Relaxed structures from a DFT study of SiH3 adsorbed on bare α-Al2O3(0001)

They can include metastable forms and reference structures, such as a clean host or a free molecule. Learned potentials proposed many of the starting structures, and made any amorphous part.

A slab (Al56H3O84Si, net moment 1 μB), relaxed in r2SCAN+rVV10 with the first 35 atoms held:
144
Lattice="12.5758 0 0 -6.2879 10.891 0 0 0 24" pbc="T T F"
Al 0.001 0 5
Al 8.085 1.556 5
Al 3.594 3.112 5
Al -0.897 4.668 5
Al 7.187 6.224 5
Al 2.696 7.78 5
Al -1.796 9.335 5
O 11.002 0.59 5.137
O 1.299 1.069 5.137
O 3.871 1.453 5.137
O 6.511 2.146 5.137
O 9.383 2.625 5.137
O -0.621 3.009 5.137
O 2.019 3.702 5.137
O 4.892 4.181 5.137
O 7.464 4.565 5.137
O -2.472 5.258 5.137
O 0.401 5.737 5.137
O 2.972 6.121 5.137
O 5.612 6.814 5.137
O -4.091 7.293 5.137
O -1.519 7.677 5.137
O 1.121 8.369 5.137
O 3.994 8.848 5.137
O 6.565 9.233 5.137
O -3.37 9.925 5.137
O -0.498 10.404 5.137
O 2.074 10.789 5.137
Al 5.391 1.038 6.002
Al 0.899 2.594 6.002
Al 8.984 4.149 6.002
Al 4.492 5.705 6.002
Al 0.001 7.261 6.002
Al -4.49 8.817 6.002
Al 3.594 10.373 6.002
Al 2.69 0.523 6.267
Al 10.778 2.078 6.282
Al 6.295 3.64 6.287
Al 1.8 5.193 6.288
Al -2.699 6.732 6.282
Al 5.388 8.291 6.288
Al 0.907 9.849 6.283
O 4.292 0.049 7.287
O 6.796 0.556 7.296
O 9.597 0.929 7.278
O -0.216 1.628 7.261
O 2.319 2.122 7.283
O 5.105 2.482 7.268
O 7.861 3.156 7.296
O 10.379 3.675 7.279
O 0.613 4.054 7.288
O 3.371 4.741 7.27
O 5.895 5.229 7.28
O 8.692 5.592 7.276
O -1.111 6.298 7.292
O 1.393 6.798 7.286
O 4.207 7.162 7.286
O 6.974 7.844 7.281
O -3.098 8.323 7.263
O -0.287 8.741 7.302
O 2.481 9.395 7.286
O 4.995 9.891 7.272
O -4.772 10.27 7.27
Al 12.564 0.003 8.128
Al -1.83 9.289 8.136
Al 8.116 1.544 8.201
Al 3.603 3.159 8.162
Al -0.913 4.678 8.191
Al 7.188 6.21 8.198
Al 2.702 7.776 8.2
Al 5.421 1.054 8.493
Al 0.885 2.642 8.588
Al 8.974 4.153 8.598
Al 4.506 5.732 8.647
Al 0.025 7.256 8.61
Al -4.528 8.772 8.597
Al 3.596 10.355 8.596
O 11.182 0.485 9.447
O 1.103 0.983 9.387
O 4.71 4.069 9.433
O -3.177 9.8 9.405
O 8.384 0.1 9.483
O 3.929 1.629 9.456
O 6.633 1.994 9.54
O 9.19 2.521 9.483
O -0.627 3.235 9.456
O 2.221 3.554 9.501
O 7.474 4.766 9.488
O -2.299 5.153 9.483
O 0.231 5.632 9.508
O 2.962 6.339 9.463
O 5.829 6.737 9.466
O 8.314 7.18 9.464
O -1.499 7.924 9.469
O 1.289 8.275 9.506
O 3.826 8.759 9.496
O 6.592 9.474 9.486
O -0.717 10.459 9.66
Al 2.671 0.512 10.088
Al 10.792 2.088 10.46
Al 6.274 3.693 10.541
Al 1.841 5.174 10.54
Al -2.719 6.737 10.483
Al 5.412 8.274 10.533
Al 0.963 9.837 10.556
Al 12.55 0.014 10.687
Al 8.116 1.552 10.811
Al 3.637 3.197 10.765
Al -0.861 4.652 10.78
Al 7.159 6.258 10.808
Al 2.759 7.727 10.798
Al -1.811 9.297 10.763
Al 5.448 1.004 11.156
O -0.365 1.538 11.534
O -4.672 10.562 11.543
O 3.989 0.024 11.641
O 6.992 0.434 11.638
O 9.649 1.121 11.627
O 2.492 1.931 11.603
O 5.11 2.637 11.563
O 7.7 3.091 11.63
O -2.017 3.561 11.627
O 3.243 4.67 11.623
O 6.017 5.154 11.607
O 8.704 5.822 11.642
O -1.288 6.197 11.621
O 1.577 6.662 11.649
O 4.272 7.31 11.608
O -2.949 8.249 11.596
O -0.295 8.921 11.646
O 5.222 9.81 11.647
O 0.65 4.168 11.665
O 6.867 7.833 11.653
O 2.342 9.271 11.662
Al 8.986 4.166 11.799
Al 0.011 7.262 11.807
Al 3.629 10.353 11.828
Al 0.883 2.533 12.111
Al -4.443 8.861 12.161
Al 4.505 5.711 12.362
Si 2.643 0.55 12.736
H 1.305 1.312 13.445
H -3.935 9.857 13.541
H 3.499 0.977 13.857

A slab (Al56H3O84Si, net moment 1 μB), relaxed in r2SCAN+rVV10 with the first 35 atoms held:
144
Lattice="12.5758 0 0 -6.2879 10.891 0 0 0 24" pbc="T T F"
Al 0.001 0 5
Al 8.085 1.556 5
Al 3.594 3.112 5
Al -0.897 4.668 5
Al 7.187 6.224 5
Al 2.696 7.78 5
Al -1.796 9.335 5
O 11.002 0.59 5.137
O 1.299 1.069 5.137
O 3.871 1.453 5.137
O 6.511 2.146 5.137
O 9.383 2.625 5.137
O -0.621 3.009 5.137
O 2.019 3.702 5.137
O 4.892 4.181 5.137
O 7.464 4.565 5.137
O -2.472 5.258 5.137
O 0.401 5.737 5.137
O 2.972 6.121 5.137
O 5.612 6.814 5.137
O -4.091 7.293 5.137
O -1.519 7.677 5.137
O 1.121 8.369 5.137
O 3.994 8.848 5.137
O 6.565 9.233 5.137
O -3.37 9.925 5.137
O -0.498 10.404 5.137
O 2.074 10.789 5.137
Al 5.391 1.038 6.002
Al 0.899 2.594 6.002
Al 8.984 4.149 6.002
Al 4.492 5.705 6.002
Al 0.001 7.261 6.002
Al -4.49 8.817 6.002
Al 3.594 10.373 6.002
Al 2.698 0.509 6.274
Al 10.774 2.076 6.284
Al 6.298 3.632 6.279
Al 1.796 5.195 6.283
Al -2.697 6.744 6.289
Al 5.388 8.295 6.287
Al 0.901 9.854 6.286
O 4.278 0.066 7.274
O 6.798 0.555 7.284
O 9.6 0.931 7.278
O -0.212 1.615 7.281
O 2.3 2.132 7.286
O 5.123 2.492 7.258
O 7.886 3.173 7.27
O 10.408 3.671 7.296
O 0.607 4.047 7.294
O 3.354 4.718 7.296
O 5.883 5.223 7.278
O 8.698 5.592 7.273
O -1.115 6.295 7.281
O 1.397 6.784 7.284
O 4.189 7.148 7.284
O 6.963 7.845 7.284
O -3.094 8.345 7.278
O -0.285 8.717 7.282
O 2.478 9.394 7.284
O 4.987 9.884 7.28
O -4.787 10.281 7.29
Al 3.646 3.107 8.142
Al 8.102 1.563 8.18
Al -0.904 4.702 8.2
Al 7.184 6.21 8.175
Al 2.683 7.78 8.188
Al -1.791 9.333 8.167
Al 6.255 10.868 8.183
Al 0.879 2.602 8.494
Al 5.447 1.032 8.6
Al 8.987 4.146 8.6
Al 4.477 5.715 8.6
Al -0.009 7.274 8.604
Al -4.508 8.788 8.618
Al 3.579 10.363 8.602
O 3.896 1.691 9.388
O 6.716 2.054 9.439
O 8.297 7.161 9.435
O -3.196 9.837 9.44
O 8.36 0.102 9.477
O 11.176 0.461 9.473
O 1.12 1 9.475
O 9.216 2.523 9.48
O -0.545 3.171 9.544
O 4.666 4.075 9.46
O 7.465 4.759 9.472
O -2.285 5.138 9.486
O 0.204 5.65 9.481
O 2.955 6.317 9.494
O 5.775 6.7 9.465
O -1.528 7.901 9.476
O 1.278 8.27 9.494
O 3.805 8.744 9.49
O 6.59 9.479 9.505
O -0.73 10.315 9.5
O 2.088 3.498 9.622
Al 2.747 0.554 10.142
Al 10.766 2.046 10.512
Al 6.29 3.607 10.478
Al 1.772 5.222 10.545
Al -2.732 6.784 10.491
Al 5.408 8.286 10.508
Al 0.859 9.884 10.506
Al 7.18 6.236 10.749
Al 8.061 1.546 10.759
Al 3.641 3.094 10.773
Al -0.921 4.708 10.811
Al 2.685 7.796 10.77
Al -1.846 9.343 10.774
Al 6.291 10.845 10.806
Al 0.886 2.643 11.163
O 2.449 1.86 11.55
O 6.918 0.466 11.592
O 9.592 1.127 11.633
O -0.351 1.518 11.572
O 5.13 2.637 11.567
O 7.683 3.073 11.632
O -2.034 3.56 11.625
O 0.611 4.269 11.629
O 3.199 4.61 11.637
O 6.053 5.106 11.602
O 8.696 5.806 11.622
O -1.32 6.237 11.64
O 4.201 7.35 11.634
O 6.808 7.766 11.566
O -3.004 8.273 11.571
O 2.274 9.312 11.64
O 4.027 0.092 11.669
O 1.55 6.706 11.653
O -0.331 8.955 11.654
O 5.155 9.774 11.656
Al 8.97 4.15 11.81
Al 4.489 5.696 11.826
Al -0.024 7.302 11.839
O -4.727 10.431 11.774
Al 3.579 10.365 11.829
Al 5.493 1.109 12.319
Al -4.504 8.592 12.449
Si 2.684 0.319 12.781
H -3.29 9.993 13.624
H 2.291 1.267 13.844
H 5.204 1.033 13.878

A slab (Al56H3O84Si, net moment 1 μB), relaxed in r2SCAN+rVV10 with the first 35 atoms held:
144
Lattice="12.5758 0 0 -6.2879 10.891 0 0 0 24" pbc="T T F"
Al 0.001 0 5
Al 8.085 1.556 5
Al 3.594 3.112 5
Al -0.897 4.668 5
Al 7.187 6.224 5
Al 2.696 7.78 5
Al -1.796 9.335 5
O 11.002 0.59 5.137
O 1.299 1.069 5.137
O 3.871 1.453 5.137
O 6.511 2.146 5.137
O 9.383 2.625 5.137
O -0.621 3.009 5.137
O 2.019 3.702 5.137
O 4.892 4.181 5.137
O 7.464 4.565 5.137
O -2.472 5.258 5.137
O 0.401 5.737 5.137
O 2.972 6.121 5.137
O 5.612 6.814 5.137
O -4.091 7.293 5.137
O -1.519 7.677 5.137
O 1.121 8.369 5.137
O 3.994 8.848 5.137
O 6.565 9.233 5.137
O -3.37 9.925 5.137
O -0.498 10.404 5.137
O 2.074 10.789 5.137
Al 5.391 1.038 6.002
Al 0.899 2.594 6.002
Al 8.984 4.149 6.002
Al 4.492 5.705 6.002
Al 0.001 7.261 6.002
Al -4.49 8.817 6.002
Al 3.594 10.373 6.002
Al 2.696 0.519 6.283
Al 10.781 2.075 6.284
Al 6.288 3.632 6.283
Al 1.799 5.187 6.284
Al -2.694 6.743 6.284
Al 5.39 8.298 6.284
Al 0.899 9.853 6.283
O 4.277 0.061 7.281
O 6.793 0.56 7.281
O 9.595 0.935 7.283
O -0.214 1.619 7.282
O 2.302 2.117 7.281
O 5.104 2.487 7.278
O 7.87 3.174 7.284
O 10.385 3.673 7.282
O 0.611 4.046 7.281
O 3.379 4.73 7.28
O 5.895 5.228 7.28
O 8.694 5.601 7.283
O -1.115 6.285 7.282
O 1.399 6.786 7.278
O 4.207 7.158 7.281
O 6.973 7.844 7.279
O -3.089 8.34 7.281
O -0.288 8.713 7.281
O 2.481 9.397 7.281
O 4.996 9.897 7.282
O -4.778 10.27 7.282
Al 0.001 0.002 8.177
Al 8.086 1.554 8.176
Al 3.598 3.113 8.173
Al -0.896 4.668 8.177
Al 7.182 6.228 8.169
Al 2.695 7.776 8.174
Al -1.796 9.335 8.177
Al 5.389 1.035 8.58
Al 0.903 2.595 8.583
Al 8.983 4.15 8.579
Al 4.49 5.707 8.603
Al 0.001 7.262 8.583
Al -4.491 8.819 8.583
Al 3.595 10.371 8.584
O 8.375 0.106 9.479
O 11.176 0.477 9.479
O 1.116 0.977 9.478
O 3.885 1.659 9.479
O 6.684 2.03 9.476
O 9.199 2.537 9.484
O -0.607 3.217 9.477
O 2.196 3.591 9.476
O 4.713 4.077 9.466
O 7.47 4.771 9.484
O -2.303 5.142 9.482
O 0.215 5.645 9.479
O 2.971 6.336 9.462
O 5.798 6.701 9.473
O 8.302 7.201 9.477
O -1.508 7.884 9.479
O 1.291 8.259 9.478
O 3.811 8.755 9.478
O 6.578 9.437 9.482
O -3.197 9.813 9.479
O -0.682 10.312 9.48
Al 2.698 0.524 10.476
Al 10.786 2.074 10.476
Al 6.281 3.623 10.454
Al 1.809 5.193 10.473
Al -2.694 6.744 10.475
Al 5.385 8.289 10.479
Al 0.901 9.852 10.476
Al 7.183 6.234 10.743
Al 8.086 1.557 10.76
Al 3.599 3.128 10.754
Al -0.889 4.669 10.758
Al 2.7 7.773 10.752
Al -1.796 9.336 10.758
Al -6.286 10.889 10.758
O 6.965 0.45 11.623
O 9.606 1.141 11.623
O -0.394 1.524 11.622
O 2.481 2.011 11.621
O 5.117 2.7 11.619
O 7.68 3.09 11.618
O -2.008 3.558 11.622
O 0.63 4.254 11.621
O 3.205 4.652 11.61
O 6.047 5.125 11.627
O 8.698 5.808 11.616
O -1.298 6.192 11.622
O 1.578 6.673 11.626
O 4.215 7.354 11.612
O 6.786 7.745 11.631
O -2.917 8.227 11.623
O -0.277 8.921 11.624
O 2.297 9.302 11.619
O 5.169 9.78 11.624
O -4.766 10.479 11.624
O -2.197 10.86 11.624
Al 5.389 1.038 11.749
Al 8.992 4.149 11.719
Al 0.904 2.595 11.759
Al 0.002 7.262 11.759
Al -4.492 8.819 11.756
Al 3.594 10.371 11.758
Al 4.466 5.721 12.003
H 7.233 5.835 14.05
H 6.135 3.632 14.091
Si 5.957 5.096 14.115
H 5.221 5.499 15.354

A slab (Al56H3O84Si, net moment 1 μB), relaxed in r2SCAN+rVV10 with the first 35 atoms held:
144
Lattice="12.5758 0 0 -6.2879 10.891 0 0 0 24" pbc="T T F"
Al 0.001 0 5
Al 8.085 1.556 5
Al 3.594 3.112 5
Al -0.897 4.668 5
Al 7.187 6.224 5
Al 2.696 7.78 5
Al -1.796 9.335 5
O 11.002 0.59 5.137
O 1.299 1.069 5.137
O 3.871 1.453 5.137
O 6.511 2.146 5.137
O 9.383 2.625 5.137
O -0.621 3.009 5.137
O 2.019 3.702 5.137
O 4.892 4.181 5.137
O 7.464 4.565 5.137
O -2.472 5.258 5.137
O 0.401 5.737 5.137
O 2.972 6.121 5.137
O 5.612 6.814 5.137
O -4.091 7.293 5.137
O -1.519 7.677 5.137
O 1.121 8.369 5.137
O 3.994 8.848 5.137
O 6.565 9.233 5.137
O -3.37 9.925 5.137
O -0.498 10.404 5.137
O 2.074 10.789 5.137
Al 5.391 1.038 6.002
Al 0.899 2.594 6.002
Al 8.984 4.149 6.002
Al 4.492 5.705 6.002
Al 0.001 7.261 6.002
Al -4.49 8.817 6.002
Al 3.594 10.373 6.002
Al 2.695 0.527 6.282
Al 10.777 2.076 6.288
Al 6.287 3.627 6.287
Al 1.799 5.186 6.286
Al -2.692 6.733 6.274
Al 5.384 8.3 6.284
Al 0.908 9.855 6.279
O 4.253 0.051 7.296
O 6.781 0.555 7.277
O 9.596 0.925 7.273
O -0.217 1.627 7.281
O 2.295 2.117 7.284
O 5.088 2.481 7.284
O 7.862 3.177 7.284
O 10.38 3.678 7.278
O 0.613 4.05 7.282
O 3.376 4.726 7.284
O 5.886 5.216 7.28
O 8.687 5.614 7.29
O -1.112 6.289 7.274
O 1.408 6.779 7.284
O 4.21 7.154 7.278
O 6.974 7.838 7.28
O -3.089 8.355 7.285
O -0.267 8.715 7.258
O 2.497 9.396 7.27
O 5.018 9.894 7.297
O -4.783 10.271 7.294
Al -1.744 9.331 8.142
Al -0.006 0.035 8.199
Al 8.083 1.543 8.175
Al 3.582 3.112 8.188
Al -0.893 4.666 8.167
Al 7.153 6.201 8.182
Al 2.712 7.786 8.18
Al -4.51 8.826 8.494
Al 5.376 1.048 8.6
Al 0.89 2.607 8.603
Al 8.966 4.12 8.618
Al 4.477 5.695 8.602
Al 0.057 7.256 8.6
Al 3.597 10.369 8.599
O 9.195 2.494 9.435
O -2.297 5.17 9.44
O -1.494 7.915 9.387
O 1.326 8.278 9.438
O 8.363 0.092 9.471
O 11.189 0.47 9.486
O 1.103 0.982 9.481
O 3.853 1.649 9.494
O 6.673 2.033 9.465
O -0.63 3.233 9.476
O 2.176 3.602 9.494
O 4.704 4.076 9.49
O 7.488 4.811 9.504
O 0.168 5.647 9.5
O 2.971 6.325 9.476
O 5.786 6.684 9.472
O 8.305 7.224 9.474
O 3.826 8.746 9.48
O 6.641 9.394 9.545
O -0.724 10.299 9.46
O -3.301 9.722 9.621
Al -2.643 6.777 10.141
Al 2.671 0.554 10.544
Al 10.742 2.116 10.491
Al 6.306 3.618 10.508
Al 1.758 5.216 10.506
Al 5.376 8.27 10.512
Al 0.901 9.83 10.478
Al 8.078 1.568 10.748
Al -0.022 0.04 10.811
Al 3.584 3.128 10.77
Al -0.948 4.676 10.774
Al 7.189 6.178 10.806
Al 2.671 7.77 10.759
Al -1.749 9.317 10.773
Al -4.504 8.866 11.162
O -2.941 8.084 11.549
O 6.952 0.438 11.601
O 9.594 1.139 11.621
O -0.422 1.57 11.64
O 5.099 2.682 11.634
O 7.706 3.099 11.565
O 10.47 3.605 11.571
O 3.172 4.644 11.64
O 1.528 6.689 11.592
O 4.203 7.35 11.633
O 6.835 7.741 11.572
O -0.259 8.861 11.567
O 2.293 9.297 11.631
O 5.152 9.784 11.625
O -4.779 10.492 11.628
O -2.191 10.833 11.637
O 2.449 2.038 11.652
O 0.567 4.287 11.654
O 6.053 5.107 11.655
O -1.362 6.315 11.669
Al 5.387 1.029 11.825
Al 0.875 2.634 11.838
Al 4.477 5.697 11.829
O 8.748 5.763 11.773
Al 3.581 10.373 11.809
Al 0.103 7.333 12.319
Al 8.97 3.924 12.448
Si -2.706 6.542 12.78
H -2.392 5.325 13.625
H -3.095 7.492 13.843
H -0.186 7.257 13.877

A slab (Al56H3O84Si, net moment 1 μB), relaxed in r2SCAN+rVV10 with the first 35 atoms held:
144
Lattice="12.5758 0 0 -6.2879 10.891 0 0 0 24" pbc="T T F"
Al 0.001 0 5
Al 8.085 1.556 5
Al 3.594 3.112 5
Al -0.897 4.668 5
Al 7.187 6.224 5
Al 2.696 7.78 5
Al -1.796 9.335 5
O 11.002 0.59 5.137
O 1.299 1.069 5.137
O 3.871 1.453 5.137
O 6.511 2.146 5.137
O 9.383 2.625 5.137
O -0.621 3.009 5.137
O 2.019 3.702 5.137
O 4.892 4.181 5.137
O 7.464 4.565 5.137
O -2.472 5.258 5.137
O 0.401 5.737 5.137
O 2.972 6.121 5.137
O 5.612 6.814 5.137
O -4.091 7.293 5.137
O -1.519 7.677 5.137
O 1.121 8.369 5.137
O 3.994 8.848 5.137
O 6.565 9.233 5.137
O -3.37 9.925 5.137
O -0.498 10.404 5.137
O 2.074 10.789 5.137
Al 5.391 1.038 6.002
Al 0.899 2.594 6.002
Al 8.984 4.149 6.002
Al 4.492 5.705 6.002
Al 0.001 7.261 6.002
Al -4.49 8.817 6.002
Al 3.594 10.373 6.002
Al 2.697 0.508 6.28
Al 10.772 2.076 6.285
Al 6.297 3.633 6.284
Al 1.799 5.196 6.282
Al -2.697 6.746 6.287
Al 5.39 8.295 6.285
Al 0.899 9.855 6.288
O 4.28 0.075 7.278
O 6.795 0.564 7.282
O 9.595 0.935 7.281
O -0.202 1.61 7.289
O 2.307 2.131 7.285
O 5.113 2.487 7.28
O 7.88 3.172 7.278
O 10.411 3.667 7.3
O 0.612 4.044 7.293
O 3.358 4.715 7.301
O 5.886 5.226 7.281
O 8.702 5.59 7.274
O -1.111 6.29 7.277
O 1.403 6.784 7.281
O 4.193 7.15 7.282
O 6.966 7.846 7.277
O -3.091 8.344 7.266
O -0.285 8.715 7.277
O 2.475 9.4 7.285
O 4.978 9.889 7.268
O -4.79 10.298 7.291
Al 8.088 1.56 8.181
Al 3.634 3.098 8.159
Al -0.897 4.705 8.199
Al 7.192 6.22 8.181
Al 2.689 7.785 8.185
Al -1.796 9.333 8.169
Al 6.241 10.857 8.179
Al 0.903 2.594 8.475
Al 5.402 1.027 8.602
Al 8.993 4.15 8.599
Al 4.486 5.725 8.595
Al -0.001 7.275 8.597
Al -4.499 8.806 8.62
Al 3.581 10.371 8.601
O 8.303 7.169 9.432
O 6.566 9.493 9.448
O -3.171 9.821 9.408
O 8.361 0.112 9.486
O 11.178 0.478 9.466
O 3.857 1.677 9.491
O 6.685 2.045 9.476
O 9.206 2.525 9.486
O -0.525 3.167 9.545
O 4.686 4.082 9.46
O 7.474 4.766 9.471
O -2.273 5.134 9.485
O 0.213 5.654 9.477
O 2.968 6.325 9.494
O 5.781 6.709 9.473
O -1.509 7.888 9.471
O 1.295 8.266 9.484
O 3.809 8.754 9.483
O -0.681 10.308 9.474
O 1.162 1.113 9.585
O 2.113 3.525 9.61
Al 2.716 0.409 10.41
Al 10.763 2.043 10.524
Al 6.313 3.65 10.471
Al 1.775 5.235 10.546
Al -2.723 6.789 10.5
Al 5.427 8.315 10.501
Al 0.881 9.864 10.484
Al 3.64 3.154 10.736
Al 8.074 1.558 10.765
Al -0.913 4.711 10.815
Al 7.201 6.283 10.769
Al 2.701 7.802 10.765
Al -1.825 9.322 10.763
Al -6.267 10.862 10.825
Al 0.84 2.628 11.02
O 4.092 0.005 11.581
O 6.949 0.463 11.641
O 9.586 1.133 11.646
O -0.374 1.537 11.593
O 5.115 2.703 11.616
O 7.681 3.083 11.632
O -2.034 3.564 11.62
O 0.625 4.248 11.598
O 3.224 4.656 11.627
O 6.074 5.132 11.607
O 8.708 5.809 11.618
O -1.307 6.23 11.65
O 4.215 7.385 11.636
O 6.831 7.813 11.571
O -2.979 8.261 11.568
O -0.294 8.945 11.636
O 2.283 9.319 11.632
O 5.155 9.788 11.646
O -4.714 10.436 11.559
O 1.566 6.711 11.654
O 2.44 2.069 11.763
Al 8.973 4.157 11.799
Al 4.514 5.738 11.809
Al -0.012 7.294 11.834
Al 3.586 10.372 11.826
Al 5.388 1.051 11.888
Al -4.486 8.825 12.316
Si 2.627 1.845 13.425
H 4.064 1.5 13.701
H 1.771 0.764 13.931
H 2.372 3.148 14.069
